Relaxed structures from a DFT study of an As dangling bond (backed by three Ga) near the interface of HfO2 on GaAs(110)

They can include metastable forms and reference structures, such as a clean host or a free molecule. Learned potentials proposed many of the starting structures, and made any amorphous part.

A reaction's end (As48Ga48H5Hf39O78, charge +1), relaxed in r2SCAN:
218
Lattice="11.3358 0 0 0 12.0234 0 -0.0142 0.5917 27.5038" pbc="T T T"
Ga 8.257 2.349 0.099
As 7.233 0.135 0.222
As 1.256 0.101 0.301
As 6.897 4.376 0.296
Ga 2.848 2.027 0.435
As 1.359 4.028 0.434
As 7.31 8.275 0.506
Ga 8.733 10.234 0.505
Ga 8.505 6.167 0.599
Ga 2.656 10.144 0.568
As 1.298 8.069 0.717
Ga 2.65 6.026 0.788
As 9.833 2.166 2.219
Ga 5.825 0.174 2.289
Ga 0.027 0.217 2.389
As 4.3 2.12 2.429
Ga 11.33 4.084 2.437
Ga 5.669 4.171 2.424
Ga 5.768 8.227 2.419
As 4.328 10.212 2.361
As 4.344 6.215 2.491
As 9.948 6.136 2.562
As 9.982 10.224 2.603
Ga 11.277 8.166 2.696
Ga 8.525 2.162 4.322
As 1.437 0.199 4.428
As 7.1 0.17 4.399
Ga 2.911 2.16 4.443
As 7.083 4.145 4.431
As 1.467 4.168 4.41
Ga 2.887 10.229 4.393
Ga 8.478 6.148 4.507
Ga 2.88 6.189 4.473
As 7.111 8.184 4.48
Ga 8.495 10.198 4.526
As 1.48 8.207 4.563
As 9.941 2.186 6.35
Ga 5.682 0.18 6.396
Ga 0.035 4.183 6.401
As 4.254 10.213 6.431
Ga 0.027 0.188 6.455
As 4.263 2.176 6.48
Ga 5.683 4.169 6.451
As 4.281 6.188 6.484
As 9.939 6.183 6.469
Ga 0.021 8.189 6.532
Ga 5.673 8.208 6.464
As 9.953 10.202 6.503
Ga 8.516 2.191 8.361
As 1.458 4.198 8.389
Ga 2.834 10.216 8.448
As 7.112 12.199 8.38
As 1.41 0.187 8.493
Ga 2.84 2.174 8.48
As 7.087 4.188 8.454
Ga 2.868 6.197 8.497
Ga 8.505 6.197 8.463
As 1.446 8.191 8.517
As 7.091 8.213 8.464
Ga 8.537 10.196 8.51
As 9.972 2.215 10.338
Ga 0.057 4.212 10.372
Ga 5.626 4.187 10.446
Ga 5.668 12.204 10.355
As 4.234 2.167 10.489
As 4.26 6.22 10.521
As 9.924 6.186 10.453
Ga 0.046 8.153 10.536
Ga 5.644 8.246 10.454
As 4.197 10.229 10.47
As 9.989 10.173 10.513
Ga 0.018 12.217 10.547
As 7.269 12.198 12.215
Ga 8.488 2.29 12.256
As 1.515 4.185 12.331
As 7.023 4.207 12.439
Ga 8.378 6.226 12.362
As 7.018 8.243 12.455
Ga 8.562 10.136 12.506
Ga 2.73 10.22 12.498
Ga 2.9 2.147 12.59
As 1.449 8.128 12.569
As 1.36 12.245 12.641
Ga 2.964 6.156 12.652
Ga 5.66 12.123 13.939
As 10.01 2.348 14.2
Ga 11.316 4.508 14.151
As 9.663 6.252 14.408
Ga 11.17 8.205 14.419
As 4.15 10.242 14.409
Ga 5.685 4.176 14.528
Ga 5.639 8.259 14.511
As 4.33 2.083 14.572
Ga 11.114 12.237 14.631
As 4.29 6.199 14.747
As 9.784 10.203 14.679
H 8.961 2.409 15.289
O 1.159 5.072 15.418
O 6.478 11.695 15.594
H 6.594 8.489 15.723
O 7.016 4.142 15.951
O 0.4 8.031 16.31
O 0.076 0.734 16.509
Hf 4.369 11.94 16.624
Hf 8.324 5.633 16.735
Hf 1.562 6.267 16.824
O 8.659 7.908 17.212
O 9.061 3.837 17.305
Hf 10.241 9.077 17.333
O 6.524 6.317 17.431
Hf 7.239 11.633 17.379
O 3.079 1.203 17.47
O 5.852 1.212 17.468
O 2.733 10.764 17.48
Hf 10.386 2.348 17.645
Hf 6.923 2.884 17.616
O 3.236 7.503 17.63
O 8.527 1.33 17.678
O 2.887 4.932 17.705
O 5.376 10.525 17.778
O 8.983 10.674 17.811
O 5.092 3.8 17.857
O 0.227 5.541 18.038
Hf 4.635 5.958 18.018
Hf 1.292 12.204 18.056
O 1.078 2.478 18.201
Hf 3.206 3.035 18.377
Hf 3.706 9.309 18.476
O 8.714 5.968 18.744
O 0.07 10.433 18.675
Hf 7.422 7.588 18.93
O 10.805 0.948 19.13
O 10.637 7.95 19.05
O 5.28 7.778 19.238
O 7.253 11.806 19.485
Hf 10.548 5.943 19.637
Hf 9.326 11.702 19.606
O 7.159 3.234 19.656
O 10.418 3.474 19.674
O 2.158 9.076 19.864
O 7.707 9.292 19.887
O 1.927 0.684 19.985
O 4.339 2.153 20.039
O 2.251 3.757 20.048
O 4.911 5.245 19.987
O 4.202 10.382 20.22
Hf 0.718 2.418 20.436
Hf 0.17 9.166 20.37
Hf 6.28 10.488 20.64
O 7.252 6.831 20.828
Hf 8.778 3.401 20.929
O 8.933 1.261 20.98
Hf 5.527 3.464 20.957
O 0.673 6.387 21.041
O 10.14 10.613 21.09
Hf 3.493 0.589 21.232
O 9.41 5.291 21.225
Hf 5.264 6.812 21.27
O 3.29 7.073 21.45
Hf 2.274 5.168 21.553
O 5.431 12.123 21.597
O 10.051 8.044 21.679
Hf 3.132 9.168 21.74
O 5.299 8.837 21.883
O 0.166 1.284 22.09
O 0.905 3.694 22.119
O 7.217 4.347 22.117
O 4.11 4.279 22.247
O 1.145 8.925 22.237
O 7.544 10.868 22.331
O 2.91 1.857 22.597
Hf 8.186 6.267 22.574
O 3.061 11.062 22.571
O 5.943 2.325 22.711
Hf 9.199 9.58 22.734
Hf 9.669 0.901 22.871
O 9.323 2.998 22.861
Hf 0.209 7.249 23.052
O 5.867 6.516 23.197
O 7.746 8.271 23.328
O 1.788 5.894 23.378
Hf 6.269 12.279 23.386
O 10.003 6.05 23.606
Hf 0.959 2.412 23.749
O 10.032 11.143 23.806
Hf 5.817 8.65 23.933
O 3.548 8.803 23.94
Hf 4.235 3.046 23.965
Hf 7.588 3.188 23.996
O 7.911 1.142 24.065
O 10.246 8.592 24.182
O 5.532 10.612 24.272
O 4.617 0.965 24.512
O 7.819 5.325 24.48
Hf 3.427 11.401 24.549
O 10.72 1.45 24.62
O 1.722 12.442 24.673
O 2.439 3.213 24.848
O 4.017 5.049 24.787
O 0.198 4.218 24.895
O 5.928 3.537 25.031
Hf 5.828 5.698 25.197
O 0.885 7.269 25.167
Hf 2.045 5.253 25.28
O 0.948 9.861 25.322
Hf 9.829 5.084 25.358
Hf 11.306 11.667 25.393
O 5.743 7.635 25.597
Hf 2.551 8.54 25.647
O 8.827 3.372 25.794
Hf 10.737 8.56 26.076
O 3.384 10.324 26.297
O 3.124 6.778 26.418
O 9.769 6.751 26.572
O 10.033 10.424 26.617
H 3.908 2.578 26.805
H 5.874 10.306 26.93
H 5.901 11.081 26.882

A reaction's end (As48Ga48H5Hf39O78, charge +1), relaxed in r2SCAN:
218
Lattice="11.3358 0 0 0 12.0234 0 -0.0142 0.5917 27.5038" pbc="T T T"
Ga 8.289 2.425 0.118
As 1.238 0.106 0.295
As 6.868 4.409 0.288
As 7.272 0.181 0.374
Ga 2.817 2.045 0.427
As 1.318 4.04 0.421
Ga 8.778 10.221 0.51
Ga 8.516 6.162 0.617
As 7.304 8.294 0.644
Ga 2.638 10.15 0.56
As 1.286 8.074 0.713
Ga 2.627 6.026 0.787
As 9.817 2.187 2.21
Ga 0.028 0.232 2.401
Ga 5.707 0.191 2.4
As 4.251 2.158 2.435
Ga 5.66 4.186 2.439
As 4.27 10.215 2.382
Ga 11.318 4.103 2.455
As 4.305 6.207 2.506
Ga 5.686 8.234 2.527
As 9.943 6.144 2.561
As 9.978 10.247 2.592
Ga 11.272 8.187 2.707
Ga 8.507 2.176 4.328
As 1.417 0.219 4.437
As 7.086 0.176 4.412
As 1.444 4.165 4.422
As 7.07 4.156 4.438
Ga 2.843 10.239 4.432
Ga 2.89 2.175 4.478
Ga 2.852 6.188 4.504
Ga 8.472 6.157 4.515
As 7.094 8.193 4.508
Ga 8.488 10.209 4.531
As 1.459 8.203 4.574
Ga 5.671 0.179 6.422
As 9.92 2.187 6.352
Ga 0.014 4.184 6.416
As 4.243 10.212 6.443
Ga 0.008 0.193 6.468
As 4.261 2.174 6.491
Ga 5.671 4.174 6.468
As 4.27 6.185 6.498
As 9.924 6.185 6.477
Ga 0.005 8.194 6.549
Ga 5.66 8.207 6.495
As 9.937 10.203 6.503
Ga 8.504 2.188 8.372
As 1.448 4.193 8.393
As 7.109 12.189 8.391
As 1.4 0.184 8.497
Ga 2.832 2.17 8.491
As 7.082 4.183 8.463
Ga 2.856 6.195 8.514
Ga 8.496 6.192 8.475
As 1.438 8.187 8.523
As 7.084 8.207 8.484
Ga 2.823 10.216 8.463
Ga 8.532 10.19 8.519
As 9.968 2.208 10.341
Ga 0.052 4.204 10.378
Ga 5.664 12.196 10.364
As 4.231 2.159 10.495
Ga 5.619 4.181 10.454
As 4.254 6.212 10.532
As 9.922 6.178 10.46
Ga 0.043 8.147 10.542
Ga 5.637 8.24 10.47
As 4.193 10.223 10.479
As 9.988 10.164 10.519
Ga 0.011 12.212 10.552
As 7.27 12.191 12.22
Ga 8.486 2.283 12.259
As 1.514 4.174 12.337
As 7.023 4.198 12.443
Ga 8.375 6.22 12.365
As 7.016 8.235 12.467
Ga 8.559 10.127 12.506
Ga 2.729 10.214 12.504
Ga 2.899 2.138 12.595
As 1.451 8.119 12.572
As 1.36 12.236 12.641
Ga 2.961 6.147 12.661
Ga 5.658 12.112 13.936
As 10.008 2.336 14.207
Ga 11.312 4.495 14.152
As 9.667 6.245 14.407
Ga 11.173 8.2 14.414
As 4.147 10.235 14.418
Ga 5.686 4.168 14.526
Ga 5.641 8.255 14.52
As 4.332 2.075 14.577
Ga 11.12 12.227 14.623
As 9.786 10.196 14.682
As 4.293 6.19 14.76
H 8.951 2.39 15.289
O 1.154 5.048 15.427
O 6.481 11.687 15.593
H 6.589 8.486 15.74
O 7.024 4.138 15.951
O 0.41 8.023 16.308
O 0.087 0.727 16.507
Hf 4.379 11.939 16.619
Hf 8.333 5.624 16.725
Hf 1.57 6.261 16.813
O 8.669 7.908 17.205
O 9.074 3.834 17.299
Hf 10.25 9.077 17.319
O 6.536 6.315 17.429
Hf 7.249 11.63 17.371
O 3.091 1.199 17.474
O 5.865 1.21 17.464
O 2.739 10.762 17.475
Hf 10.398 2.342 17.626
Hf 6.934 2.88 17.611
O 3.244 7.501 17.626
O 8.539 1.326 17.672
O 2.896 4.928 17.699
O 5.388 10.527 17.79
O 8.992 10.671 17.811
O 5.103 3.797 17.858
O 0.246 5.542 18.045
Hf 4.641 5.956 17.999
Hf 1.303 12.203 18.051
O 1.088 2.478 18.196
Hf 3.216 3.035 18.371
Hf 3.71 9.308 18.466
O 8.726 5.966 18.736
O 0.078 10.435 18.671
Hf 7.436 7.588 18.914
O 10.642 7.951 19.044
O 10.815 0.953 19.125
O 5.289 7.781 19.232
O 7.267 11.816 19.48
Hf 10.556 5.944 19.632
Hf 9.337 11.706 19.595
O 7.169 3.235 19.652
O 10.426 3.477 19.671
O 2.163 9.071 19.856
O 7.708 9.292 19.877
O 1.932 0.682 19.985
O 4.348 2.151 20.038
O 2.262 3.756 20.043
O 4.909 5.245 19.983
O 4.197 10.386 20.212
Hf 0.725 2.421 20.424
Hf 0.175 9.168 20.358
Hf 6.28 10.495 20.61
O 7.264 6.832 20.816
Hf 8.788 3.399 20.922
Hf 5.535 3.467 20.949
O 8.94 1.262 20.979
O 0.683 6.39 21.038
O 10.145 10.614 21.083
Hf 3.498 0.592 21.227
O 9.419 5.29 21.225
Hf 5.273 6.823 21.241
Hf 2.286 5.169 21.545
O 3.3 7.078 21.458
O 5.436 12.118 21.589
O 10.055 8.042 21.67
Hf 3.132 9.174 21.73
O 5.301 8.847 21.872
O 0.172 1.287 22.084
O 0.913 3.698 22.11
O 7.224 4.342 22.111
O 4.113 4.266 22.244
O 1.149 8.931 22.229
O 7.542 10.859 22.321
O 2.912 1.856 22.598
Hf 8.191 6.266 22.563
O 3.077 11.066 22.569
O 5.953 2.319 22.706
Hf 9.206 9.582 22.722
Hf 9.679 0.904 22.864
O 9.328 2.997 22.861
Hf 0.219 7.25 23.038
O 5.883 6.512 23.169
O 7.757 8.271 23.331
O 1.794 5.893 23.372
Hf 6.281 12.269 23.372
O 10.006 6.062 23.606
Hf 0.965 2.419 23.738
O 10.037 11.145 23.799
Hf 5.823 8.662 23.901
O 3.552 8.841 23.942
Hf 4.235 3.036 23.956
Hf 7.589 3.185 23.983
O 7.913 1.137 24.07
O 10.269 8.603 24.166
O 5.577 10.613 24.319
O 4.627 0.953 24.506
O 7.825 5.316 24.471
O 10.732 1.451 24.614
Hf 3.436 11.385 24.551
O 1.736 12.434 24.673
O 2.442 3.21 24.846
O 4.018 5.046 24.771
O 0.199 4.221 24.879
O 5.93 3.531 25.026
Hf 5.827 5.693 25.165
O 0.899 7.273 25.161
Hf 2.047 5.254 25.273
O 0.975 9.87 25.329
Hf 9.835 5.09 25.352
Hf 11.319 11.669 25.382
O 5.698 7.628 25.553
Hf 2.573 8.542 25.659
O 8.833 3.376 25.801
Hf 10.753 8.553 26.058
O 3.432 10.32 26.316
O 3.124 6.77 26.419
O 9.744 6.776 26.557
O 10.013 10.412 26.594
H 6.336 12.548 26.707
H 3.894 2.59 26.812
H 6.42 8.894 26.93

A reaction's end (As48Ga48H5Hf39O78, charge +1), relaxed in r2SCAN:
218
Lattice="11.3358 0 0 0 12.0234 0 -0.0142 0.5917 27.5038" pbc="T T T"
As 7.097 0.095 0.032
Ga 8.215 2.262 0.096
As 1.279 0.098 0.31
As 6.927 4.364 0.296
Ga 2.865 2.022 0.436
As 7.279 8.278 0.446
As 1.383 4.025 0.452
Ga 8.682 10.272 0.494
Ga 8.493 6.203 0.608
Ga 2.688 10.142 0.575
As 1.322 8.073 0.729
Ga 2.665 6.023 0.802
Ga 5.873 0.165 2.195
As 9.835 2.166 2.193
Ga 0.031 0.213 2.389
As 4.325 2.11 2.425
Ga 11.327 4.069 2.431
Ga 5.681 4.167 2.399
Ga 5.8 8.228 2.373
As 4.35 10.218 2.366
As 4.365 6.221 2.5
As 9.964 6.131 2.557
As 9.988 10.225 2.576
Ga 11.277 8.169 2.688
Ga 8.542 2.149 4.294
As 1.451 0.199 4.425
As 7.102 0.169 4.355
Ga 2.929 2.153 4.426
As 7.095 4.146 4.419
As 1.477 4.168 4.401
Ga 2.905 10.225 4.381
Ga 8.492 6.146 4.487
Ga 2.892 6.185 4.463
As 7.128 8.193 4.469
Ga 8.523 10.203 4.505
As 1.49 8.211 4.557
As 9.944 2.189 6.338
Ga 0.046 0.188 6.448
Ga 5.707 0.173 6.364
Ga 0.045 4.178 6.384
Ga 5.701 4.166 6.434
Ga 5.695 8.208 6.445
As 4.266 10.216 6.428
As 4.278 2.178 6.467
As 4.293 6.195 6.481
As 9.948 6.189 6.464
Ga 0.036 8.189 6.521
As 9.964 10.21 6.502
As 7.117 0.18 8.367
Ga 8.531 2.187 8.351
As 1.464 4.204 8.38
As 7.097 4.195 8.447
Ga 2.851 10.216 8.443
As 1.421 0.194 8.497
Ga 2.859 2.174 8.467
Ga 2.882 6.195 8.488
Ga 8.518 6.197 8.453
As 1.453 8.199 8.518
As 7.103 8.221 8.463
Ga 8.555 10.199 8.505
As 9.977 2.222 10.335
Ga 5.681 12.204 10.348
Ga 0.069 4.212 10.365
Ga 5.639 4.186 10.44
Ga 5.657 8.247 10.448
As 4.241 2.174 10.483
As 4.266 6.228 10.518
As 9.93 6.192 10.451
Ga 0.056 8.155 10.537
As 4.203 10.236 10.473
As 9.995 10.183 10.518
Ga 0.034 12.219 10.552
As 7.271 12.206 12.215
Ga 8.5 2.292 12.257
As 1.521 4.192 12.327
As 7.029 4.212 12.436
Ga 8.386 6.229 12.361
As 7.024 8.251 12.457
Ga 8.573 10.141 12.513
Ga 2.737 10.222 12.499
Ga 2.911 2.149 12.589
As 1.45 8.134 12.574
Ga 2.974 6.158 12.651
As 1.366 12.251 12.651
Ga 5.667 12.118 13.947
Ga 11.324 4.519 14.149
As 10.016 2.359 14.2
As 9.662 6.257 14.409
Ga 11.169 8.209 14.429
As 4.152 10.245 14.411
Ga 5.692 4.175 14.531
Ga 5.642 8.259 14.51
As 4.336 2.086 14.569
Ga 11.112 12.244 14.644
As 4.297 6.201 14.741
As 9.785 10.209 14.682
H 8.966 2.426 15.289
O 1.171 5.103 15.403
O 6.475 11.696 15.602
H 6.595 8.494 15.722
O 7.015 4.141 15.95
O 0.39 8.039 16.317
O 0.069 0.736 16.516
Hf 4.362 11.94 16.638
Hf 8.319 5.638 16.745
Hf 1.552 6.273 16.839
O 8.651 7.902 17.216
O 9.052 3.838 17.311
O 6.515 6.313 17.431
Hf 10.229 9.075 17.351
Hf 7.233 11.636 17.392
O 3.069 1.206 17.469
O 5.841 1.212 17.476
O 2.724 10.765 17.489
Hf 6.914 2.885 17.622
O 3.224 7.503 17.631
O 8.516 1.332 17.679
Hf 10.377 2.352 17.663
O 2.875 4.933 17.711
O 5.08 3.799 17.849
O 5.366 10.526 17.783
O 8.976 10.674 17.814
O 0.204 5.536 18.03
Hf 4.627 5.955 18.026
Hf 1.284 12.205 18.067
O 1.07 2.477 18.208
Hf 3.197 3.035 18.388
Hf 3.695 9.306 18.489
O 0.056 10.432 18.691
O 8.704 5.966 18.752
Hf 7.405 7.583 18.942
O 10.797 0.946 19.138
O 10.626 7.946 19.061
O 5.267 7.773 19.237
O 7.248 11.802 19.495
Hf 10.539 5.936 19.644
Hf 9.322 11.696 19.619
O 7.15 3.231 19.659
O 10.41 3.472 19.679
O 2.147 9.076 19.871
O 7.696 9.289 19.886
O 1.921 0.685 19.991
O 4.33 2.152 20.04
O 4.911 5.239 19.983
O 2.24 3.76 20.056
O 4.196 10.377 20.229
Hf 0.16 9.16 20.388
Hf 0.712 2.418 20.451
Hf 6.273 10.484 20.656
O 7.237 6.823 20.832
Hf 8.769 3.399 20.939
O 8.928 1.257 20.986
Hf 5.52 3.458 20.966
O 0.661 6.394 21.042
O 10.127 10.607 21.105
Hf 3.482 0.589 21.246
O 9.404 5.29 21.231
Hf 5.249 6.796 21.283
O 3.278 7.069 21.446
Hf 2.257 5.171 21.562
O 5.422 12.121 21.607
O 10.044 8.047 21.697
Hf 3.124 9.166 21.753
O 5.292 8.826 21.882
O 0.16 1.286 22.101
O 0.885 3.701 22.125
O 7.21 4.343 22.122
O 4.105 4.293 22.244
O 1.138 8.922 22.246
O 7.525 10.853 22.347
O 2.894 1.873 22.59
Hf 8.177 6.263 22.583
O 3.043 11.063 22.581
O 5.927 2.323 22.714
Hf 9.189 9.575 22.756
Hf 9.664 0.9 22.881
O 9.318 2.999 22.865
Hf 0.2 7.253 23.074
O 5.855 6.512 23.204
O 7.739 8.251 23.318
O 1.771 5.892 23.386
Hf 6.248 12.28 23.402
O 9.994 6.052 23.62
Hf 0.94 2.421 23.763
O 10.047 11.145 23.811
Hf 5.811 8.65 23.931
O 3.538 8.774 23.933
Hf 4.222 3.054 23.965
Hf 7.586 3.186 24.012
O 7.903 1.14 24.055
O 10.245 8.6 24.207
O 5.466 10.613 24.257
O 4.591 0.976 24.506
O 7.807 5.33 24.487
O 10.706 1.454 24.633
Hf 3.412 11.407 24.566
O 1.716 12.47 24.677
O 2.426 3.222 24.85
O 4.005 5.053 24.788
O 0.182 4.229 24.921
O 5.916 3.54 25.028
H 8.217 10.559 25.138
Hf 5.816 5.698 25.21
O 0.897 7.281 25.178
Hf 2.036 5.259 25.292
O 0.981 9.876 25.33
Hf 9.807 5.09 25.379
H 7.544 10.347 25.383
Hf 11.315 11.672 25.406
O 5.713 7.637 25.591
Hf 2.576 8.539 25.661
O 8.809 3.368 25.789
Hf 10.755 8.569 26.1
O 3.43 10.319 26.311
O 3.13 6.77 26.432
O 9.778 6.765 26.585
O 10.069 10.435 26.645
H 3.916 2.59 26.798

A reaction's end (As48Ga48H5Hf39O78, charge +1), relaxed in HSE06:
218
Lattice="11.3358 0 0 0 12.0234 0 -0.0142 0.5917 27.5038" pbc="T T T"
Ga 8.285 2.42 0.115
As 1.232 0.101 0.294
As 6.867 4.404 0.287
As 7.269 0.175 0.377
Ga 2.81 2.039 0.424
As 1.315 4.034 0.422
Ga 8.775 10.213 0.501
Ga 8.518 6.154 0.617
As 7.3 8.284 0.643
Ga 2.635 10.147 0.555
As 1.282 8.069 0.713
Ga 2.625 6.02 0.783
As 9.812 2.184 2.205
Ga 0.021 0.229 2.399
Ga 5.705 0.187 2.399
As 4.247 2.153 2.432
Ga 5.656 4.181 2.435
As 4.266 10.212 2.38
Ga 11.316 4.099 2.456
As 4.301 6.204 2.505
Ga 5.682 8.23 2.526
As 9.944 6.14 2.562
As 9.972 10.243 2.587
Ga 11.267 8.185 2.711
Ga 8.505 2.174 4.324
As 1.413 0.217 4.433
As 7.084 0.174 4.41
As 1.443 4.161 4.421
As 7.067 4.153 4.435
Ga 2.84 10.238 4.429
Ga 2.888 2.172 4.476
Ga 2.849 6.184 4.501
Ga 8.468 6.154 4.513
As 7.092 8.19 4.505
Ga 8.484 10.206 4.53
As 1.46 8.202 4.573
As 9.918 2.185 6.348
Ga 5.67 0.177 6.421
Ga 0.012 4.182 6.414
As 4.241 10.211 6.44
Ga 0.006 0.192 6.467
As 4.259 2.172 6.49
Ga 5.67 4.172 6.467
As 4.268 6.183 6.495
As 9.922 6.183 6.474
Ga 0.003 8.192 6.548
Ga 5.657 8.206 6.493
As 9.935 10.201 6.5
Ga 8.502 2.187 8.368
As 1.448 4.192 8.391
As 7.108 12.188 8.39
As 1.396 0.184 8.496
Ga 2.83 2.168 8.491
As 7.08 4.182 8.462
Ga 2.856 6.194 8.511
Ga 8.494 6.191 8.473
As 1.438 8.186 8.52
As 7.083 8.207 8.481
Ga 2.821 10.216 8.461
Ga 8.532 10.189 8.518
As 9.968 2.208 10.338
Ga 0.052 4.205 10.377
Ga 5.663 12.194 10.362
As 4.229 2.158 10.495
Ga 5.616 4.181 10.453
As 4.253 6.212 10.53
As 9.921 6.177 10.457
Ga 0.043 8.145 10.54
Ga 5.634 8.241 10.466
As 4.189 10.224 10.478
As 9.988 10.162 10.516
Ga 0.009 12.212 10.553
As 7.278 12.188 12.21
Ga 8.484 2.285 12.254
As 1.516 4.174 12.334
As 7.018 4.199 12.444
Ga 8.373 6.219 12.362
As 7.014 8.234 12.463
Ga 8.561 10.121 12.504
Ga 2.726 10.215 12.502
Ga 2.897 2.135 12.593
As 1.45 8.118 12.57
As 1.355 12.237 12.643
Ga 2.961 6.147 12.657
Ga 5.669 12.105 13.929
As 10.007 2.344 14.199
Ga 11.318 4.5 14.151
As 9.669 6.248 14.401
Ga 11.176 8.202 14.415
As 4.151 10.237 14.412
Ga 5.683 4.164 14.531
Ga 5.638 8.253 14.516
As 4.34 2.064 14.565
Ga 11.117 12.236 14.624
As 9.789 10.199 14.677
As 4.288 6.189 14.756
H 8.959 2.404 15.29
O 1.143 5.048 15.438
O 6.465 11.687 15.6
H 6.594 8.474 15.736
O 7.013 4.136 15.96
O 0.405 8.027 16.306
O 0.083 0.742 16.506
Hf 4.373 11.949 16.614
Hf 8.326 5.62 16.723
Hf 1.573 6.266 16.812
O 8.663 7.903 17.202
O 9.059 3.826 17.301
Hf 10.239 9.075 17.317
O 6.534 6.311 17.434
Hf 7.236 11.624 17.376
O 3.084 1.211 17.466
O 5.864 1.207 17.465
O 2.737 10.776 17.476
Hf 10.391 2.342 17.629
Hf 6.928 2.877 17.618
O 3.244 7.503 17.628
O 8.537 1.321 17.685
O 2.9 4.931 17.693
O 5.375 10.531 17.783
O 8.979 10.666 17.809
O 5.1 3.797 17.871
Hf 4.639 5.955 18
Hf 1.301 12.218 18.05
O 0.258 5.564 18.058
O 1.083 2.479 18.199
Hf 3.209 3.04 18.372
Hf 3.702 9.316 18.462
O 8.728 5.965 18.727
O 0.062 10.443 18.668
Hf 7.433 7.579 18.91
O 10.635 7.96 19.047
O 10.818 0.959 19.122
O 5.283 7.769 19.229
O 7.267 11.806 19.48
Hf 10.553 5.951 19.634
Hf 9.336 11.715 19.584
O 7.163 3.231 19.659
O 10.421 3.478 19.67
O 2.156 9.087 19.856
O 7.681 9.283 19.87
O 1.933 0.693 19.982
O 4.337 2.157 20.043
O 2.252 3.764 20.04
O 4.898 5.247 19.989
O 4.201 10.376 20.209
Hf 0.721 2.426 20.42
Hf 0.166 9.179 20.356
Hf 6.277 10.492 20.616
O 7.256 6.825 20.813
Hf 8.782 3.401 20.92
O 8.944 1.264 20.977
Hf 5.527 3.471 20.951
O 0.675 6.38 21.045
O 10.128 10.616 21.075
Hf 3.495 0.597 21.228
O 9.407 5.293 21.22
Hf 5.268 6.831 21.232
O 3.297 7.08 21.456
Hf 2.284 5.166 21.551
O 5.43 12.12 21.587
O 10.06 8.055 21.666
Hf 3.123 9.174 21.728
O 5.289 8.847 21.875
O 0.168 1.295 22.08
O 0.923 3.692 22.112
O 7.218 4.335 22.109
O 4.107 4.259 22.247
O 1.144 8.93 22.221
O 7.529 10.852 22.323
O 2.91 1.852 22.606
Hf 8.178 6.263 22.562
O 3.073 11.069 22.558
O 5.945 2.32 22.71
Hf 9.201 9.584 22.719
Hf 9.678 0.912 22.865
O 9.316 2.997 22.858
Hf 0.209 7.25 23.031
O 5.882 6.517 23.162
O 7.753 8.272 23.322
O 1.789 5.9 23.371
Hf 6.275 12.27 23.369
O 9.992 6.07 23.605
Hf 0.974 2.408 23.732
O 10.029 11.15 23.793
Hf 5.821 8.662 23.895
Hf 4.231 3.031 23.959
Hf 7.582 3.184 23.982
O 3.543 8.868 23.951
O 7.908 1.139 24.06
O 10.263 8.606 24.16
O 5.574 10.614 24.316
O 4.625 0.945 24.5
O 7.818 5.31 24.465
Hf 3.438 11.372 24.543
O 10.737 1.446 24.606
O 1.733 12.418 24.672
O 2.437 3.213 24.844
O 4.013 5.042 24.772
O 0.196 4.229 24.879
O 5.925 3.537 25.022
Hf 5.819 5.691 25.157
O 0.89 7.276 25.157
Hf 9.829 5.09 25.345
Hf 2.039 5.252 25.267
O 0.962 9.863 25.337
Hf 11.316 11.664 25.377
O 5.702 7.626 25.543
Hf 2.559 8.541 25.663
O 8.827 3.381 25.803
Hf 10.746 8.549 26.051
O 3.42 10.319 26.314
O 3.112 6.769 26.414
O 9.737 6.771 26.554
O 10.004 10.408 26.586
H 6.333 12.545 26.711
H 3.893 2.582 26.809
H 6.42 8.859 26.926
